Relaxed crystal structures

TaBr2Cl3 (Pmmn), relaxed in rev-vdW-DF2:
{"group": "Pmmn", "origin": 2, "cell": {"a": 7.652, "b": 7.981, "c": 6.529}, "sites": [["Ta", "2a", 0.25, 0.25, 0.1621], ["Br", "4f", 0.5209, 0.25, 0.3547], ["Cl", "2a", 0.25, 0.25, 0.8132], ["Cl", "4e", 0.25, 0.5418, 0.1573]]}

CsTaCl6 (C2/c), relaxed in rev-vdW-DF2:
{"group": "C2/c", "cell": {"a": 12.124, "b": 6.268, "c": 12.247, "beta": 101.5}, "sites": [["Cs", "4e", 0, 0.1068, 0.25], ["Ta", "4c", 0.25, 0.25, 0], ["Cl", "8f", 0.4203, 0.1073, 0.103], ["Cl", "8f", 0.2149, 0.4156, 0.1635], ["Cl", "8f", 0.3485, 0.5579, -0.0382]]}

Cs2TaCl6 (Fm-3m), relaxed in rev-vdW-DF2:
{"group": "Fm-3m", "cell": {"a": 10.218}, "sites": [["Cs", "8c", 0.25, 0.25, 0.25], ["Ta", "4a", 0, 0, 0], ["Cl", "24e", 0.2369, 0, 0]]}

K2Ta3Cl9 (C2/m), relaxed in rev-vdW-DF2:
{"group": "C2/m", "cell": {"a": 10.041, "b": 16.372, "c": 9.408, "beta": 115.23}, "sites": [["Ta", "4i", 0.1167, 0, -0.1333], ["Ta", "8j", 0.1356, 0.0879, 0.1413], ["Cl", "4i", 0.3274, 0, 0.3368], ["Cl", "4g", 0, 0.2112, 0], ["Cl", "8j", 0.3016, 0.1063, 0.0099], ["Cl", "8j", 0.0229, 0.1059, 0.3259], ["Cl", "4i", 0.2646, 0, -0.2987], ["Cl", "8j", 0.3091, 0.2003, 0.3244], ["K", "8j", 0.6054, 0.1612, 0.3211]]}

RbTaCl6 (C2/c), relaxed in rev-vdW-DF2:
{"group": "C2/c", "cell": {"a": 11.91, "b": 6.181, "c": 12.023, "beta": 101.62}, "sites": [["Rb", "4e", 0, 0.0978, 0.25], ["Ta", "4c", 0.25, 0.25, 0], ["Cl", "8f", 0.4218, 0.0997, 0.1054], ["Cl", "8f", 0.2141, 0.4125, 0.1677], ["Cl", "8f", 0.3529, 0.5614, -0.0349]]}

FrTaCl6 (C2/c), relaxed in rev-vdW-DF2:
{"group": "C2/c", "cell": {"a": 12.254, "b": 6.319, "c": 12.368, "beta": 101.59}, "sites": [["Fr", "4e", 0, 0.1125, 0.25], ["Ta", "4c", 0.25, 0.25, 0], ["Cl", "8f", 0.4198, 0.1119, 0.1015], ["Cl", "8f", 0.2158, 0.4166, 0.1615], ["Cl", "8f", 0.3457, 0.5562, -0.0398]]}

Fr2Ta3O5Cl7 (Amm2), no spin, relaxed in rev-vdW-DF2:
{"group": "Amm2", "cell": {"a": 3.854, "b": 22.575, "c": 9.425}, "sites": [["Ta", "2a", 0, 0, 0.292], ["Ta", "4d", 0, 0.0985, -0.0357], ["O", "2b", 0.5, 0, 0.3012], ["O", "4e", 0.5, 0.097, -0.0624], ["O", "4d", 0, 0.0575, 0.1337], ["Cl", "2a", 0, 0, 0.8274], ["Cl", "4d", 0, 0.1864, 0.1129], ["Cl", "4d", 0, 0.1713, 0.763], ["Cl", "4d", 0, 0.0782, 0.4658], ["Fr", "4e", 0.5, 0.2047, 0.4352]]}

Cs2Ta3O5Cl7 (Amm2), no spin, relaxed in rev-vdW-DF2:
{"group": "Amm2", "cell": {"a": 3.846, "b": 22.372, "c": 9.354}, "sites": [["Ta", "2a", 0, 0, 0.294], ["Ta", "4d", 0, 0.0993, -0.0363], ["O", "2b", 0.5, 0, 0.3053], ["O", "4e", 0.5, 0.0979, -0.0637], ["O", "4d", 0, 0.0577, 0.134], ["Cl", "2a", 0, 0, 0.8254], ["Cl", "4d", 0, 0.1878, 0.1141], ["Cl", "4d", 0, 0.1729, 0.7616], ["Cl", "4d", 0, 0.0801, 0.4662], ["Cs", "4e", 0.5, 0.2052, 0.4353]]}

CsTaCl6 (C2/c), relaxed in r2SCAN:
{"group": "C2/c", "cell": {"a": 12.331, "b": 6.413, "c": 12.45, "beta": 101.76}, "sites": [["Cs", "4e", 0, 0.1102, 0.25], ["Ta", "4c", 0.25, 0.25, 0], ["Cl", "8f", 0.4167, 0.1121, 0.1031], ["Cl", "8f", 0.2148, 0.4133, 0.1594], ["Cl", "8f", 0.3469, 0.5492, -0.0378]]}

TlTaCl6 (C2/c), relaxed in rev-vdW-DF2:
{"group": "C2/c", "cell": {"a": 11.767, "b": 6.147, "c": 11.858, "beta": 101.09}, "sites": [["Tl", "4e", 0, 0.0827, 0.25], ["Ta", "4c", 0.25, 0.25, 0], ["Cl", "8f", 0.4231, 0.0991, 0.1058], ["Cl", "8f", 0.2119, 0.4085, 0.1706], ["Cl", "8f", 0.3541, 0.5651, -0.0332]]}

CsTaCl6 (R-3), relaxed in rev-vdW-DF2:
{"group": "R-3", "cell": {"a": 9.462, "c": 8.857}, "sites": [["Ta", "3a", 0, 0, 0], ["Cs", "3b", 0, 0, 0.5], ["Cl", "18f", 0.1721, 0.2247, 0.1552]]}

CsTaCl6 (F-43m), relaxed in rev-vdW-DF2:
{"group": "F-43m", "cell": {"a": 10.15}, "sites": [["Cs", "4a", 0, 0, 0], ["Ta", "4c", 0.25, 0.25, 0.25], ["Cl", "24g", 0.0166, 0.25, 0.25]]}
